Relaxed structures from a DFT study of interstitial B in HfO2 (P21/c)

They can include metastable forms and reference structures, such as a clean host or a free molecule. Learned potentials proposed many of the starting structures, and made any amorphous part.

A periodic cell (BHf48O96, charge +3), relaxed in HSE06:
145
Lattice="-4.2463 10.3485 -5.2284 4.2463 10.3485 5.2284 11.134 -5.1742 -5.2284" pbc="T T T"
Hf 7.799 7.588 -8.979
O 6.194 6.484 -8.03
O 6.635 3.948 -7.732
O 6.687 9.108 -7.738
O 8.525 1.699 -7.048
O 3.43 6.862 -7.046
O 8.547 6.869 -7.046
Hf 5.09 8.023 -6.764
Hf -0.015 7.958 -6.746
Hf 7.234 5.509 -6.527
Hf 7.339 0.212 -6.303
Hf 2.258 5.373 -6.316
Hf 2.181 10.525 -6.268
Hf 7.346 10.555 -6.313
O 9.05 -0.867 -6.017
O 4.091 4.296 -5.989
O -1.215 9.431 -5.982
O 3.908 9.464 -6.004
O 9.062 9.472 -6.041
O 8.836 4.188 -5.765
O 10.905 -3.841 -5.36
O 5.843 6.517 -5.376
O 10.895 1.332 -5.335
O 5.741 1.391 -5.316
O 0.695 6.498 -5.34
O 10.884 6.501 -5.344
O 0.634 11.682 -5.32
O 5.755 11.692 -5.346
O 10.898 11.666 -5.336
O 1.11 9.02 -5.094
O 6.235 9.026 -5.113
O 6.566 3.926 -4.957
B 7.914 4.297 -4.572
O 8.068 0.881 -4.417
O 2.986 6.04 -4.415
O 2.954 11.224 -4.42
O 8.066 11.191 -4.419
O -2.167 11.251 -4.438
O 8.032 5.757 -4.344
Hf 9.798 10.125 -4.159
Hf 9.785 15.303 -4.186
Hf 9.794 -0.207 -4.141
Hf 4.648 4.956 -4.088
Hf 10.093 5.068 -4.092
Hf -0.465 10.149 -4.126
Hf 4.662 10.129 -4.131
Hf 12.051 2.342 -3.698
Hf 1.782 7.557 -3.692
Hf 6.879 7.567 -3.677
Hf 12.09 7.616 -3.683
Hf 1.787 12.735 -3.699
Hf 6.87 12.71 -3.722
Hf 12.034 12.719 -3.702
Hf 6.791 2.207 -3.603
O 8.498 3.563 -3.501
O 8.65 8.535 -3.481
O 8.599 13.788 -3.453
O 8.595 -1.682 -3.397
O 3.498 3.45 -3.406
O 3.493 8.635 -3.399
O -1.626 13.823 -3.406
O 3.512 13.818 -3.41
O -1.716 8.75 -3.282
O 5.28 1.182 -2.683
O 10.429 1.289 -2.732
O 5.335 6.413 -2.73
O 0.177 6.471 -2.715
O 10.514 6.472 -2.701
O 0.212 11.617 -2.716
O 5.32 11.581 -2.724
O 10.458 11.611 -2.734
O 5.347 16.758 -2.715
O 5.8 -1.289 -2.483
O 0.696 3.942 -2.511
O 5.786 3.87 -2.477
O 10.899 3.933 -2.516
O 5.828 9.049 -2.515
O 0.666 9.091 -2.495
O 10.919 9.113 -2.502
O 0.692 14.28 -2.499
O 5.845 14.254 -2.498
O 2.511 1.694 -1.824
O 7.654 1.679 -1.817
O 12.759 1.712 -1.815
O 2.518 6.88 -1.816
O 7.651 6.873 -1.831
O 12.792 6.914 -1.804
O 7.621 12.046 -1.839
O 2.529 12.078 -1.811
O 2.531 17.213 -1.839
Hf 9.305 13.076 -1.617
Hf -0.872 2.814 -1.523
Hf 4.2 2.798 -1.489
Hf 9.373 2.782 -1.491
Hf -0.895 7.942 -1.527
Hf 4.229 7.964 -1.515
Hf 9.353 7.979 -1.524
Hf -0.863 13.179 -1.544
Hf 4.25 13.164 -1.523
Hf 1.334 0.205 -1.09
Hf 1.337 5.392 -1.087
Hf 6.466 5.371 -1.079
Hf 11.61 5.419 -1.06
Hf 6.427 10.548 -1.083
Hf 1.381 10.575 -1.122
Hf 1.351 15.748 -1.084
O 3.039 4.293 -0.785
O 8.179 4.276 -0.816
O 13.299 4.303 -0.814
O 3.058 9.477 -0.804
O 8.165 9.473 -0.825
O 3.062 14.647 -0.779
O 4.889 6.499 -0.114
O 10.014 6.519 -0.114
O 4.874 11.684 -0.111
O 5.365 3.847 0.125
O 10.489 3.841 0.095
O 0.238 3.855 0.104
O 0.228 9.019 0.086
O 5.359 9.018 0.108
O 10.474 9.037 0.119
O 0.251 14.191 0.107
O 5.402 14.197 0.105
O 0.23 19.356 0.113
O 2.08 6.045 0.8
O 7.213 6.051 0.782
O 12.329 6.059 0.796
O 2.034 11.21 0.81
O 7.193 11.221 0.778
O 2.121 16.459 0.782
Hf 3.809 4.97 1.091
Hf 8.925 4.967 1.086
Hf 3.786 10.139 1.098
Hf 8.87 10.095 1.08
Hf 3.826 15.33 1.074
Hf 6.013 7.538 1.523
Hf 11.133 7.558 1.54
Hf 6.014 12.714 1.524
O 2.597 8.64 1.816
O 7.723 8.63 1.825
O 2.633 13.85 1.824
O 4.445 6.438 2.505
O 4.439 11.615 2.493
O 4.918 9.092 2.722
Hf 3.36 7.967 3.697

A periodic cell (BHf48O96, charge +1), relaxed in HSE06:
145
Lattice="-4.2463 10.3485 -5.2284 4.2463 10.3485 5.2284 11.134 -5.1742 -5.2284" pbc="T T T"
Hf 7.758 7.564 -8.977
O 6.249 6.462 -7.902
O 6.656 3.93 -7.712
O 6.71 9.075 -7.726
B 9.461 5.292 -7.125
O 8.726 6.506 -7.091
O 8.513 1.771 -7.012
O 3.398 6.897 -7.043
Hf 5.081 2.77 -6.764
Hf 5.076 8.028 -6.756
Hf -0.016 8.008 -6.725
Hf 7.345 0.227 -6.316
Hf 2.213 5.39 -6.325
Hf 2.185 10.564 -6.305
Hf 7.349 10.558 -6.319
O 8.969 4.406 -6.154
Hf 7.056 5.383 -6.225
O 9.07 -0.857 -6.048
O 3.952 4.308 -6.028
O 9.027 9.38 -6.009
O -1.192 9.495 -6.009
O 3.931 9.505 -6.034
O 10.909 1.336 -5.373
O 10.863 6.502 -5.363
O 5.782 11.685 -5.358
O 10.881 -3.843 -5.325
O 5.772 1.345 -5.334
O 0.636 6.502 -5.344
O 5.667 6.55 -5.297
O 0.654 11.691 -5.334
O 10.889 11.668 -5.347
O 6.218 3.86 -5.084
O 1.146 9.022 -5.124
O 6.247 9.025 -5.112
O 8.043 6.072 -4.474
O 8.084 0.876 -4.428
O 2.937 6.024 -4.428
O -2.184 11.249 -4.438
O 2.985 11.238 -4.442
O 8.1 11.222 -4.449
Hf 9.797 -0.201 -4.158
Hf 4.612 4.949 -4.084
Hf 9.796 5.006 -4.09
Hf 4.68 10.138 -4.139
Hf 9.801 10.121 -4.14
Hf 9.796 15.297 -4.142
Hf -0.482 10.155 -4.027
Hf 6.892 2.362 -3.682
Hf 12.011 2.378 -3.719
Hf 12.044 7.548 -3.697
Hf 1.788 7.565 -3.732
Hf 6.887 7.568 -3.664
Hf 1.834 12.738 -3.731
Hf 6.897 12.717 -3.716
Hf 12.031 12.697 -3.712
O -1.548 8.431 -3.561
O 8.61 3.487 -3.459
O 8.625 -1.7 -3.42
O 3.466 3.456 -3.388
O 3.529 8.614 -3.433
O 8.607 8.65 -3.388
O -1.664 13.801 -3.352
O 3.524 13.837 -3.4
O 8.616 13.797 -3.421
O 5.32 1.253 -2.72
O 10.452 1.256 -2.746
O 0.211 6.431 -2.73
O 5.332 6.418 -2.702
O 10.447 6.429 -2.732
O 5.337 11.602 -2.733
O 10.454 11.589 -2.721
O 0.329 11.719 -2.747
O 5.334 16.784 -2.728
O 5.809 -1.254 -2.505
O 0.673 3.921 -2.501
O 5.79 3.904 -2.48
O 10.922 3.929 -2.507
O 0.816 9.049 -2.524
O 5.81 9.088 -2.484
O 10.938 9.087 -2.505
O 0.691 14.313 -2.494
O 5.836 14.267 -2.505
O 2.505 1.704 -1.815
O 7.643 1.72 -1.825
O 12.772 1.692 -1.837
O 2.54 6.856 -1.832
O 7.657 6.873 -1.817
O 12.763 6.885 -1.815
O 7.64 12.041 -1.828
O 2.565 12.054 -1.809
O 2.513 17.257 -1.793
Hf -0.832 7.952 -1.625
Hf -0.894 2.795 -1.536
Hf 4.227 2.783 -1.503
Hf 9.356 2.802 -1.533
Hf 4.227 7.968 -1.521
Hf 9.36 7.99 -1.516
Hf -0.784 13.21 -1.53
Hf 4.254 13.153 -1.523
Hf 1.349 0.198 -1.081
Hf 1.349 5.389 -1.097
Hf 6.457 5.385 -1.074
Hf 11.593 5.386 -1.072
Hf 1.34 10.566 -1.118
Hf 6.451 10.557 -1.075
Hf 1.362 15.76 -1.081
O 3.036 4.269 -0.763
O 8.179 4.296 -0.802
O 13.301 4.291 -0.783
O 3.036 9.455 -0.792
O 8.168 9.464 -0.781
O 3.066 14.655 -0.802
O 4.88 6.501 -0.1
O 10.029 6.515 -0.114
O 4.885 11.67 -0.106
O 0.241 3.829 0.11
O 10.495 3.846 0.106
O 5.363 3.86 0.128
O 0.131 9.033 0.082
O 5.357 9.016 0.123
O 10.496 9.03 0.111
O 0.249 14.182 0.102
O 5.376 14.184 0.112
O 0.235 19.358 0.13
O 2.071 6.055 0.795
O 7.211 6.061 0.802
O 12.339 6.054 0.81
O 2.046 11.207 0.787
O 7.209 11.236 0.795
O 2.033 16.317 0.836
Hf 3.786 4.97 1.093
Hf 8.934 4.975 1.088
Hf 3.779 10.129 1.088
Hf 8.915 10.132 1.095
Hf 3.802 15.301 1.08
Hf 6.022 7.554 1.535
Hf 11.14 7.555 1.529
Hf 6.004 12.707 1.534
O 2.579 8.648 1.82
O 7.729 8.653 1.836
O 2.626 13.781 1.802
O 4.443 6.447 2.5
O 4.433 11.6 2.506
O 4.907 9.091 2.731
Hf 3.348 7.968 3.696

A periodic cell (BHf48O96, charge -1), relaxed in HSE06:
145
Lattice="-4.2463 10.3485 -5.2284 4.2463 10.3485 5.2284 11.134 -5.1742 -5.2284" pbc="T T T"
Hf 7.768 7.584 -8.902
O 6.181 6.43 -7.974
O 6.658 3.894 -7.737
O 6.636 9.163 -7.75
O 8.551 1.678 -7.066
B 9.409 4.835 -7.093
O 3.393 6.898 -7.039
O 8.298 7.248 -6.884
Hf 5.109 2.801 -6.751
Hf 5.113 7.999 -6.755
Hf -0.033 8.01 -6.714
Hf 7.303 5.422 -6.361
Hf 7.354 0.223 -6.32
Hf 2.212 5.389 -6.324
Hf 2.187 10.555 -6.286
Hf 7.344 10.583 -6.318
O 9.122 9.605 -6.057
O 9.061 -0.885 -6.028
O 8.93 4.107 -5.996
O 3.928 4.295 -6.041
O -1.22 9.483 -5.978
O 3.93 9.48 -6.026
O 10.811 6.467 -5.359
O 10.874 -3.851 -5.347
O 5.77 1.329 -5.34
O 10.945 1.31 -5.339
O 0.634 6.498 -5.348
O 5.723 6.557 -5.323
O 0.648 11.691 -5.323
O 5.771 11.69 -5.343
O 10.905 11.689 -5.338
O 6.223 3.844 -5.11
O 1.118 9.021 -5.119
O 6.269 9.044 -5.123
O 8.087 0.892 -4.437
O 2.962 6.018 -4.449
O 8.083 6.007 -4.448
O 2.975 11.222 -4.425
O 8.076 11.225 -4.415
O -2.179 11.302 -4.445
Hf 9.797 -0.199 -4.149
Hf 4.676 4.957 -4.144
Hf 9.813 4.96 -4.076
Hf 4.687 10.127 -4.144
Hf 9.799 10.142 -4.142
Hf 9.804 15.301 -4.139
Hf -0.545 10.14 -3.978
Hf 6.892 2.376 -3.697
Hf 12.034 2.368 -3.708
Hf 1.802 7.546 -3.743
Hf 6.907 7.533 -3.726
Hf 12.03 7.54 -3.708
Hf 1.786 12.718 -3.703
Hf 6.896 12.725 -3.695
Hf 12.028 12.685 -3.708
O -1.535 8.395 -3.546
O 8.603 -1.702 -3.422
O 3.493 3.461 -3.409
O 8.606 3.473 -3.399
O 3.552 8.591 -3.448
O 8.633 8.622 -3.442
O -1.626 13.811 -3.417
O 3.499 13.819 -3.408
O 8.605 13.808 -3.416
O 5.325 1.251 -2.725
O 10.449 1.293 -2.738
O 0.256 6.375 -2.738
O 5.35 6.415 -2.724
O 10.453 6.423 -2.725
O 5.33 11.596 -2.727
O 10.451 11.591 -2.722
O 0.255 11.674 -2.722
O 5.325 16.78 -2.727
O 5.795 -1.255 -2.494
O 0.682 3.891 -2.492
O 5.808 3.908 -2.49
O 10.925 3.93 -2.491
O 0.895 9.002 -2.541
O 5.827 9.084 -2.501
O 10.937 9.085 -2.496
O 0.677 14.288 -2.502
O 5.807 14.262 -2.499
O 2.527 1.699 -1.833
O 7.635 1.71 -1.81
O 12.758 1.747 -1.814
O 2.557 6.841 -1.831
O 7.662 6.874 -1.838
O 12.763 6.88 -1.819
O 2.528 12.036 -1.813
O 7.641 12.052 -1.815
O 2.508 17.236 -1.798
Hf -0.766 7.905 -1.613
Hf -0.891 2.787 -1.522
Hf 4.244 2.786 -1.516
Hf 9.347 2.798 -1.52
Hf 4.231 7.973 -1.534
Hf 9.361 7.981 -1.53
Hf 4.223 13.133 -1.531
Hf -0.95 13.166 -1.517
Hf 1.34 0.224 -1.075
Hf 1.37 5.362 -1.086
Hf 6.462 5.393 -1.088
Hf 11.591 5.389 -1.068
Hf 1.265 10.527 -1.122
Hf 6.458 10.558 -1.089
Hf 1.332 15.726 -1.091
O 3.064 4.272 -0.78
O 8.178 4.304 -0.793
O 13.303 4.299 -0.794
O 3.041 9.458 -0.804
O 8.173 9.459 -0.796
O 3.052 14.637 -0.809
O 4.897 6.508 -0.111
O 10.014 6.513 -0.117
O 4.889 11.671 -0.115
O 0.24 3.838 0.12
O 10.488 3.849 0.119
O 5.384 3.856 0.118
O 0.212 9.018 0.117
O 5.362 9.02 0.117
O 10.487 9.02 0.119
O 0.223 14.157 0.111
O 5.363 14.18 0.113
O 0.245 19.366 0.122
O 12.321 6.046 0.808
O 2.101 6.051 0.806
O 7.212 6.071 0.798
O 2.037 11.212 0.775
O 7.212 11.226 0.787
O 2.038 16.306 0.811
Hf 3.817 4.959 1.098
Hf 8.921 4.967 1.095
Hf 3.775 10.138 1.068
Hf 8.923 10.131 1.091
Hf 3.793 15.285 1.079
Hf 6.019 7.558 1.538
Hf 11.141 7.552 1.536
Hf 6.025 12.713 1.527
O 2.603 8.649 1.817
O 7.722 8.661 1.844
O 2.618 13.779 1.808
O 4.444 6.447 2.502
O 4.443 11.601 2.492
O 4.919 9.099 2.729
Hf 3.36 7.986 3.701

A periodic cell (BHf48O96, charge +3), relaxed in DD-r2SCAN (22% exact exchange):
145
Lattice="-4.2408 10.328 -5.2028 4.2408 10.328 5.2028 11.0645 -5.164 -5.2028" pbc="T T T"
Hf 7.73 7.576 -8.937
O 6.13 6.469 -7.986
O 6.585 3.94 -7.7
O 6.637 9.091 -7.706
O 8.446 1.714 -6.997
O 3.377 6.867 -6.995
O 8.47 6.871 -6.995
Hf -0.035 7.938 -6.714
Hf 5.045 8.004 -6.732
Hf 7.174 5.496 -6.496
Hf 7.28 0.208 -6.275
Hf 2.224 5.359 -6.287
Hf 7.288 10.531 -6.284
Hf 2.149 10.5 -6.237
O 9 -0.846 -6.007
O 4.061 4.308 -5.978
O -1.214 9.434 -5.974
O 3.884 9.466 -5.993
O 9.011 9.473 -6.03
O 8.781 4.192 -5.749
O 10.827 -3.832 -5.329
O 10.818 1.332 -5.306
O 5.686 1.386 -5.284
O 0.667 6.486 -5.311
O 5.788 6.5 -5.343
O 10.808 6.491 -5.315
O 10.819 11.644 -5.306
O 0.608 11.661 -5.29
O 5.702 11.669 -5.315
O 1.092 8.998 -5.074
O 6.195 9.001 -5.095
O 6.518 3.907 -4.946
B 7.861 4.278 -4.556
O 8.001 0.862 -4.382
O 2.941 6.006 -4.375
O 7.996 11.147 -4.378
O -2.188 11.208 -4.399
O 2.909 11.179 -4.378
O 7.968 5.732 -4.306
Hf 9.724 15.275 -4.166
Hf 9.734 -0.204 -4.123
Hf 4.614 4.949 -4.07
Hf 10.029 5.059 -4.069
Hf -0.476 10.132 -4.107
Hf 4.628 10.111 -4.111
Hf 9.736 10.107 -4.138
Hf 11.977 2.341 -3.682
Hf 1.759 7.544 -3.674
Hf 6.835 7.552 -3.663
Hf 12.015 7.602 -3.668
Hf 1.763 12.713 -3.682
Hf 6.824 12.688 -3.704
Hf 11.958 12.696 -3.684
Hf 6.739 2.202 -3.584
O 8.453 3.537 -3.5
O 8.612 8.496 -3.484
O 8.561 13.74 -3.453
O 8.555 -1.697 -3.398
O 3.488 3.419 -3.411
O 3.48 8.595 -3.403
O -1.616 13.773 -3.409
O 3.498 13.767 -3.414
O -1.708 8.716 -3.283
O 5.235 1.178 -2.664
O 10.36 1.283 -2.716
O 5.294 6.399 -2.713
O 0.16 6.454 -2.7
O 10.446 6.456 -2.683
O 0.194 11.591 -2.7
O 5.278 11.556 -2.706
O 10.39 11.584 -2.715
O 5.304 16.724 -2.698
O 5.768 -1.283 -2.477
O 0.69 3.936 -2.505
O 5.756 3.865 -2.471
O 10.843 3.924 -2.508
O 5.797 9.035 -2.509
O 0.659 9.075 -2.487
O 10.863 9.094 -2.496
O 5.812 14.23 -2.493
O 0.684 14.252 -2.493
O 2.474 1.713 -1.796
O 7.596 1.691 -1.792
O 12.672 1.73 -1.788
O 2.483 6.89 -1.787
O 7.593 6.879 -1.806
O 12.707 6.919 -1.779
O 7.561 12.047 -1.809
O 2.492 12.076 -1.783
O 2.495 17.2 -1.813
Hf 9.256 13.05 -1.603
Hf -0.873 2.804 -1.517
Hf 4.174 2.789 -1.482
Hf 9.32 2.773 -1.484
Hf -0.898 7.925 -1.519
Hf 4.205 7.945 -1.509
Hf 9.303 7.959 -1.517
Hf -0.864 13.149 -1.537
Hf 4.224 13.134 -1.516
Hf 1.319 0.2 -1.086
Hf 1.323 5.379 -1.084
Hf 6.427 5.358 -1.075
Hf 11.546 5.404 -1.056
Hf 6.39 10.525 -1.08
Hf 1.367 10.55 -1.118
Hf 1.337 15.713 -1.08
O 3.035 4.307 -0.803
O 8.148 4.288 -0.83
O 13.245 4.314 -0.829
O 3.055 9.48 -0.821
O 8.137 9.476 -0.842
O 3.058 14.639 -0.797
O 4.856 6.488 -0.11
O 9.956 6.507 -0.109
O 4.841 11.662 -0.106
O 0.24 3.845 0.097
O 5.343 3.837 0.118
O 10.443 3.83 0.09
O 0.229 9.001 0.082
O 5.337 8.997 0.102
O 10.427 9.015 0.113
O 0.254 14.162 0.101
O 5.379 14.165 0.099
O 0.233 19.315 0.107
O 2.052 6.01 0.815
O 7.163 6.018 0.795
O 12.254 6.025 0.809
O 2.007 11.163 0.825
O 7.142 11.176 0.793
O 2.097 16.406 0.795
Hf 3.792 4.963 1.085
Hf 8.884 4.96 1.081
Hf 3.77 10.121 1.091
Hf 8.83 10.077 1.075
Hf 3.81 15.301 1.067
Hf 5.983 7.526 1.514
Hf 11.08 7.546 1.53
Hf 5.985 12.691 1.515
O 2.602 8.6 1.786
O 7.705 8.589 1.795
O 2.638 13.798 1.793
O 4.421 6.422 2.497
O 4.416 11.588 2.485
O 4.906 9.075 2.703
Hf 3.353 7.946 3.679

A periodic cell (BHf48O96, charge +1), relaxed in DD-r2SCAN (22% exact exchange):
145
Lattice="-4.2408 10.328 -5.2028 4.2408 10.328 5.2028 11.0645 -5.164 -5.2028" pbc="T T T"
Hf 7.692 7.55 -8.935
O 6.184 6.447 -7.86
O 6.611 3.924 -7.681
O 6.661 9.057 -7.692
B 9.381 5.288 -7.116
O 8.652 6.506 -7.056
O 8.437 1.786 -6.963
O 3.345 6.905 -6.99
Hf 5.039 2.762 -6.731
Hf -0.034 7.987 -6.692
Hf 5.032 8.009 -6.722
Hf 7.289 0.222 -6.287
Hf 2.183 5.377 -6.294
Hf 2.154 10.54 -6.274
Hf 7.292 10.534 -6.289
Hf 7 5.37 -6.195
O 8.914 4.406 -6.133
O 9.021 -0.835 -6.037
O 3.933 4.325 -6.018
O 8.974 9.375 -5.994
O -1.192 9.494 -6.001
O 3.909 9.508 -6.023
O 10.803 -3.833 -5.296
O 5.722 1.342 -5.304
O 10.832 1.334 -5.342
O 0.612 6.491 -5.313
O 5.619 6.538 -5.266
O 10.791 6.49 -5.335
O 10.813 11.646 -5.317
O 0.629 11.669 -5.304
O 5.731 11.663 -5.326
O 6.176 3.847 -5.063
O 1.132 9.001 -5.104
O 6.207 9.004 -5.091
O 8.018 0.855 -4.391
O 2.893 5.992 -4.386
O 7.981 6.047 -4.44
O -2.199 11.216 -4.416
O 2.942 11.194 -4.401
O 8.034 11.181 -4.41
Hf 9.739 -0.199 -4.138
Hf 4.578 4.942 -4.063
Hf 9.736 4.996 -4.074
Hf 4.646 10.122 -4.118
Hf 9.743 10.105 -4.119
Hf 9.737 15.271 -4.122
Hf -0.492 10.138 -4.013
Hf 6.846 2.359 -3.665
Hf 11.939 2.376 -3.702
Hf 11.972 7.535 -3.682
Hf 1.766 7.553 -3.713
Hf 1.812 12.717 -3.713
Hf 6.851 12.696 -3.698
Hf 11.962 12.678 -3.696
Hf 6.84 7.557 -3.647
O -1.536 8.396 -3.561
O 8.569 3.462 -3.457
O 8.586 -1.717 -3.421
O 3.455 3.427 -3.393
O 3.514 8.578 -3.434
O 8.567 8.614 -3.388
O 8.58 13.749 -3.422
O -1.654 13.76 -3.352
O 3.514 13.787 -3.402
O 5.28 1.248 -2.703
O 10.386 1.251 -2.728
O 0.196 6.413 -2.711
O 5.291 6.403 -2.685
O 10.381 6.415 -2.715
O 5.298 11.578 -2.714
O 10.39 11.566 -2.704
O 0.319 11.692 -2.729
O 5.292 16.749 -2.71
O 5.779 -1.249 -2.498
O 0.668 3.913 -2.496
O 5.76 3.899 -2.473
O 10.868 3.921 -2.501
O 0.799 9.037 -2.511
O 5.778 9.073 -2.478
O 10.884 9.071 -2.499
O 5.809 14.243 -2.498
O 0.688 14.283 -2.489
O 2.474 1.722 -1.793
O 7.587 1.735 -1.799
O 12.691 1.706 -1.811
O 2.506 6.864 -1.804
O 7.6 6.879 -1.791
O 12.681 6.892 -1.79
O 7.583 12.04 -1.8
O 2.535 12.053 -1.78
O 2.48 17.242 -1.767
Hf -0.836 7.928 -1.613
Hf -0.894 2.786 -1.529
Hf 4.203 2.773 -1.497
Hf 9.307 2.793 -1.525
Hf 4.204 7.948 -1.514
Hf 9.311 7.971 -1.509
Hf 4.233 13.125 -1.516
Hf -0.784 13.179 -1.526
Hf 1.336 0.196 -1.081
Hf 1.336 5.374 -1.093
Hf 6.421 5.37 -1.069
Hf 11.53 5.372 -1.07
Hf 1.336 10.544 -1.112
Hf 6.415 10.533 -1.07
Hf 1.35 15.725 -1.077
O 3.033 4.281 -0.78
O 8.151 4.307 -0.816
O 13.246 4.302 -0.799
O 3.036 9.457 -0.807
O 8.14 9.466 -0.797
O 3.064 14.648 -0.818
O 4.85 6.49 -0.096
O 9.973 6.503 -0.11
O 4.855 11.649 -0.101
O 0.245 3.82 0.103
O 5.343 3.849 0.122
O 10.45 3.836 0.1
O 0.136 9.014 0.075
O 5.338 8.995 0.117
O 10.452 9.01 0.105
O 0.254 14.152 0.094
O 5.356 14.154 0.105
O 0.241 19.318 0.122
O 2.047 6.023 0.807
O 7.163 6.027 0.816
O 12.265 6.021 0.823
O 2.025 11.163 0.803
O 7.161 11.191 0.809
O 2.01 16.264 0.85
Hf 3.772 4.963 1.086
Hf 8.895 4.968 1.083
Hf 3.767 10.111 1.084
Hf 8.876 10.115 1.089
Hf 3.787 15.274 1.074
Hf 5.996 7.54 1.527
Hf 11.087 7.543 1.521
Hf 5.978 12.685 1.524
O 2.586 8.61 1.791
O 7.712 8.613 1.807
O 2.633 13.732 1.773
O 4.422 6.429 2.492
O 4.413 11.573 2.498
O 4.896 9.072 2.71
Hf 3.344 7.949 3.678

A periodic cell (BHf48O96, charge -1), relaxed in DD-r2SCAN (22% exact exchange):
145
Lattice="-4.2408 10.328 -5.2028 4.2408 10.328 5.2028 11.0645 -5.164 -5.2028" pbc="T T T"
Hf 7.7 7.571 -8.86
O 6.121 6.416 -7.93
O 6.609 3.888 -7.704
O 6.587 9.148 -7.72
B 9.333 4.827 -7.054
O 8.48 1.694 -7.025
O 3.342 6.906 -6.989
O 8.225 7.246 -6.835
Hf 5.067 2.793 -6.72
Hf -0.051 7.989 -6.684
Hf 5.07 7.982 -6.723
Hf 7.298 0.222 -6.294
Hf 2.182 5.376 -6.295
Hf 7.245 5.408 -6.326
Hf 2.155 10.532 -6.257
Hf 7.29 10.559 -6.29
O 9.012 -0.861 -6.019
O 8.867 4.098 -5.957
O 3.907 4.31 -6.032
O -1.216 9.486 -5.974
O 3.905 9.481 -6.015
O 9.075 9.605 -6.048
O 10.799 -3.839 -5.316
O 5.72 1.329 -5.312
O 10.868 1.313 -5.312
O 0.61 6.487 -5.319
O 5.671 6.549 -5.291
O 10.737 6.453 -5.331
O 0.62 11.667 -5.292
O 5.721 11.668 -5.313
O 10.83 11.67 -5.309
O 6.181 3.835 -5.089
O 1.102 9.001 -5.1
O 6.228 9.026 -5.105
O 8.023 0.877 -4.404
O 2.92 5.986 -4.41
O 8.018 5.983 -4.411
O 2.932 11.181 -4.386
O 8.011 11.182 -4.379
O -2.192 11.265 -4.416
Hf 9.739 -0.193 -4.131
Hf 4.643 4.952 -4.124
Hf 9.752 4.95 -4.055
Hf 4.652 10.112 -4.125
Hf 9.742 10.126 -4.124
Hf 9.745 15.274 -4.12
Hf -0.548 10.12 -3.968
Hf 6.845 2.376 -3.68
Hf 11.961 2.369 -3.692
Hf 1.782 7.533 -3.727
Hf 6.861 7.525 -3.71
Hf 11.958 7.529 -3.692
Hf 1.762 12.698 -3.686
Hf 6.85 12.703 -3.68
Hf 11.96 12.666 -3.695
O -1.521 8.363 -3.561
O 8.565 -1.715 -3.424
O 3.479 3.436 -3.412
O 8.562 3.452 -3.39
O 3.536 8.557 -3.449
O 8.595 8.589 -3.444
O -1.618 13.764 -3.415
O 3.486 13.772 -3.41
O 8.568 13.761 -3.421
O 5.285 1.248 -2.709
O 10.383 1.29 -2.721
O 0.242 6.362 -2.723
O 5.31 6.402 -2.706
O 10.388 6.41 -2.707
O 0.24 11.649 -2.705
O 5.29 11.573 -2.711
O 10.386 11.568 -2.706
O 5.284 16.747 -2.71
O 5.766 -1.249 -2.489
O 0.677 3.887 -2.487
O 5.776 3.904 -2.482
O 10.871 3.924 -2.484
O 0.884 8.994 -2.534
O 5.797 9.07 -2.496
O 10.884 9.07 -2.492
O 5.779 14.238 -2.494
O 0.671 14.26 -2.496
O 2.495 1.717 -1.812
O 7.578 1.725 -1.784
O 12.675 1.766 -1.788
O 2.525 6.848 -1.806
O 7.606 6.882 -1.813
O 12.681 6.888 -1.794
O 2.499 12.034 -1.785
O 7.584 12.05 -1.79
O 2.475 17.222 -1.773
Hf -0.771 7.893 -1.609
Hf -0.89 2.78 -1.516
Hf 4.219 2.778 -1.509
Hf 9.298 2.79 -1.511
Hf 4.209 7.954 -1.528
Hf 9.314 7.963 -1.524
Hf -0.952 13.135 -1.511
Hf 4.202 13.107 -1.524
Hf 1.328 0.223 -1.074
Hf 1.355 5.35 -1.083
Hf 6.426 5.38 -1.084
Hf 11.529 5.377 -1.065
Hf 1.263 10.507 -1.118
Hf 6.422 10.535 -1.086
Hf 1.319 15.691 -1.088
O 3.058 4.283 -0.794
O 8.149 4.316 -0.805
O 13.25 4.313 -0.81
O 3.039 9.46 -0.819
O 8.145 9.462 -0.813
O 3.049 14.631 -0.825
O 4.865 6.497 -0.107
O 9.958 6.504 -0.112
O 4.859 11.651 -0.111
O 0.245 3.83 0.113
O 5.362 3.845 0.112
O 10.443 3.84 0.112
O 0.216 9 0.109
O 5.343 9 0.109
O 10.444 9.002 0.111
O 0.226 14.126 0.102
O 5.343 14.152 0.105
O 0.25 19.329 0.115
O 2.076 6.02 0.819
O 7.164 6.039 0.811
O 12.249 6.015 0.82
O 2.017 11.171 0.789
O 7.165 11.185 0.799
O 2.013 16.251 0.823
Hf 3.8 4.952 1.092
Hf 8.881 4.962 1.089
Hf 3.762 10.121 1.063
Hf 8.884 10.115 1.084
Hf 3.779 15.26 1.072
Hf 5.991 7.546 1.528
Hf 11.09 7.542 1.527
Hf 5.999 12.693 1.516
O 2.609 8.612 1.789
O 7.703 8.622 1.814
O 2.624 13.732 1.778
O 4.422 6.431 2.493
O 4.422 11.577 2.484
O 4.908 9.083 2.708
Hf 3.355 7.967 3.681
